Relaxed surfaces of Mo6Ta5Fe (Immm)

Miller indices refer to the conventional cell with roughly a = 4.5 Å, b = 6.4 Å, c = 13.5 Å. A slab's termination, or an adsorbate's site, needn't be the most stable one. Unless it was free, the lattice is the bulk crystal's, which may come from another functional.

A (001) slab (2 Fe, 12 Mo and 10 Ta atoms, net moment 3.4 μB), relaxed in r2SCAN with the first 8 atoms held:
24
Lattice="4.5146 0 0 0 6.3777 0 0 0 26.2059" pbc="T T F"
Ta 2.257 0 11.99
Mo 0 1.581 11.992
Ta 2.257 3.189 11.954
Mo 0 4.796 11.992
Fe 0 0 14.214
Mo 2.257 1.572 14.214
Ta 0 3.189 14.214
Mo 2.257 4.806 14.214
Ta 2.257 0 7.491
Mo 0 1.581 7.484
Mo 0 4.797 7.484
Fe 2.257 3.189 7.624
Ta 0 0 9.696
Mo 2.257 1.588 9.668
Ta 0 3.189 9.662
Mo 2.257 4.79 9.668
Ta 2.257 0 16.457
Mo 0 1.587 16.453
Ta 2.257 3.189 16.473
Mo 0 4.79 16.453
Ta 0 0 18.648
Mo 2.257 1.59 18.717
Ta 0 3.189 18.685
Mo 2.257 4.787 18.717

A (100) slab (5 Fe, 30 Mo and 25 Ta atoms, net moment 10.8 μB), relaxed in r2SCAN:
60
Lattice="6.3777 0 0 0 13.5278 0 0 0 23.9293" pbc="T T F"
Mo 1.606 0 7.487
Mo 4.771 0 7.487
Ta 3.189 2.213 7.504
Ta 0 2.252 7.492
Mo 1.585 4.501 7.495
Mo 4.793 4.501 7.495
Ta 3.189 6.764 7.532
Mo 1.585 9.027 7.495
Mo 4.793 9.027 7.495
Ta 0 11.276 7.492
Ta 3.189 11.315 7.504
Fe 0 6.764 7.655
Ta 0 0 9.69
Fe 3.189 0 9.723
Mo 1.611 2.22 9.692
Mo 4.766 2.22 9.692
Ta 0 4.528 9.708
Ta 3.189 4.489 9.701
Mo 1.597 6.764 9.705
Mo 4.78 6.764 9.705
Ta 0 9 9.708
Ta 3.189 9.039 9.701
Mo 1.611 11.308 9.692
Mo 4.766 11.308 9.692
Mo 1.613 0 11.965
Mo 4.765 0 11.965
Ta 0 2.247 11.965
Ta 3.189 2.217 11.965
Mo 1.58 4.533 11.965
Mo 4.798 4.533 11.965
Fe 0 6.764 11.965
Ta 3.189 6.764 11.965
Mo 1.58 8.995 11.965
Mo 4.798 8.995 11.965
Ta 0 11.281 11.965
Ta 3.189 11.31 11.965
Ta 0 0 14.24
Fe 3.189 0 14.206
Mo 1.611 2.22 14.237
Mo 4.766 2.22 14.237
Ta 0 4.528 14.221
Ta 3.189 4.489 14.228
Mo 1.597 6.764 14.224
Mo 4.78 6.764 14.224
Ta 0 9 14.221
Ta 3.189 9.039 14.228
Mo 1.611 11.308 14.237
Mo 4.766 11.308 14.237
Fe 0 6.764 16.274
Mo 1.606 0 16.443
Mo 4.771 0 16.443
Ta 3.189 2.213 16.426
Ta 0 2.252 16.438
Mo 1.585 4.501 16.434
Mo 4.793 4.501 16.434
Ta 3.189 6.764 16.397
Mo 1.585 9.027 16.434
Mo 4.793 9.027 16.434
Ta 0 11.276 16.438
Ta 3.189 11.315 16.426

A (123) slab (5 Fe, 30 Mo and 25 Ta atoms, net moment 10 μB), relaxed in r2SCAN:
60
Lattice="7.8112 0 0 -0.0057 11.0545 0 0 0 23.9728" pbc="T T F"
Ta 1.983 0.002 7.524
Mo 4.602 0.906 7.515
Ta 7.155 1.807 7.519
Mo 1.938 2.769 7.496
Ta 4.534 3.68 7.527
Mo 7.116 4.595 7.525
Ta 1.908 5.54 7.536
Mo 4.55 6.443 7.522
Mo 1.938 8.328 7.515
Ta 4.596 9.241 7.549
Mo 7.168 10.133 7.538
Fe 7.15 7.373 7.67
Fe 5.859 0.016 9.748
Mo 0.621 0.918 9.713
Ta 3.279 1.846 9.739
Mo 5.843 2.735 9.728
Ta 0.642 3.674 9.732
Mo 3.259 4.605 9.732
Ta 5.844 5.517 9.725
Mo 0.639 6.45 9.709
Ta 3.249 7.377 9.719
Mo 5.847 8.326 9.71
Ta 0.625 9.231 9.722
Mo 3.296 10.154 9.714
Ta 1.95 0.011 11.992
Mo 4.557 0.939 11.978
Ta 7.125 1.847 11.974
Mo 1.984 2.78 11.995
Fe 4.552 3.69 11.986
Mo 7.121 4.599 11.978
Ta 1.979 5.533 11.998
Mo 4.547 6.44 11.995
Ta 7.155 7.368 11.981
Mo 1.967 8.289 12.006
Ta 4.55 9.217 11.986
Mo 7.132 10.145 11.967
Ta 3.26 1.862 14.248
Mo 5.846 2.775 14.241
Ta 0.652 3.706 14.241
Mo 3.262 4.644 14.245
Ta 5.825 5.534 14.234
Fe 3.246 7.364 14.224
Ta 5.855 0.002 14.253
Mo 0.655 0.93 14.264
Mo 0.672 6.462 14.26
Mo 5.803 8.28 14.259
Ta 0.663 9.203 14.251
Mo 3.252 10.108 14.263
Fe 1.955 0.007 16.302
Ta 7.197 1.839 16.437
Mo 1.988 2.784 16.448
Ta 4.57 3.7 16.446
Ta 7.122 7.378 16.449
Mo 1.931 8.301 16.435
Ta 4.503 9.193 16.423
Mo 4.554 0.937 16.451
Mo 7.167 4.611 16.477
Ta 1.95 5.573 16.454
Mo 4.503 6.474 16.458
Mo 7.161 10.107 16.457

A (011) slab (4 Fe, 24 Mo and 20 Ta atoms, net moment 10.8 μB), relaxed in r2SCAN:
48
Lattice="7.8112 0 0 -2.6093 8.644 0 0 0 26.4375" pbc="T T F"
Fe 5.893 1.779 7.774
Mo 0.565 2.537 8.078
Mo -0.797 6.82 8.12
Ta 3.204 3.287 8.49
Ta 1.907 7.688 8.494
Mo 5.873 4.156 8.86
Mo 4.572 8.43 8.86
Ta 1.939 0.566 9.371
Ta 0.656 4.93 9.377
Mo 4.543 1.37 9.838
Mo 3.249 5.701 9.787
Ta -0.635 2.171 10.351
Ta 5.85 6.478 10.353
Mo 1.93 2.939 10.825
Mo 0.621 7.262 10.83
Ta 4.542 3.733 11.281
Ta 3.243 8.049 11.285
Mo 0.652 0.197 11.8
Mo -0.649 4.521 11.806
Ta 3.221 0.971 12.283
Ta 1.925 5.298 12.272
Mo 5.884 1.777 12.746
Mo 4.575 6.096 12.749
Fe 0.651 2.561 13.224
Fe -0.657 6.869 13.213
Mo 3.23 3.334 13.688
Mo 1.922 7.653 13.692
Ta 5.88 4.132 14.166
Ta 4.585 8.459 14.154
Mo 1.952 0.589 14.638
Mo 0.644 4.909 14.631
Ta 4.563 1.381 15.153
Ta 3.263 5.697 15.157
Mo -0.627 2.168 15.607
Mo -1.935 6.491 15.612
Ta 1.956 2.952 16.085
Ta 0.63 7.259 16.087
Mo 3.263 8.06 16.599
Mo 4.557 3.729 16.65
Ta 0.665 0.22 17.067
Ta -0.662 4.5 17.061
Mo 3.233 1 17.577
Mo 1.933 5.274 17.577
Ta 5.898 1.741 17.943
Ta 4.601 6.143 17.947
Mo 0.791 2.61 18.317
Mo -0.571 6.893 18.359
Fe 1.912 7.651 18.664
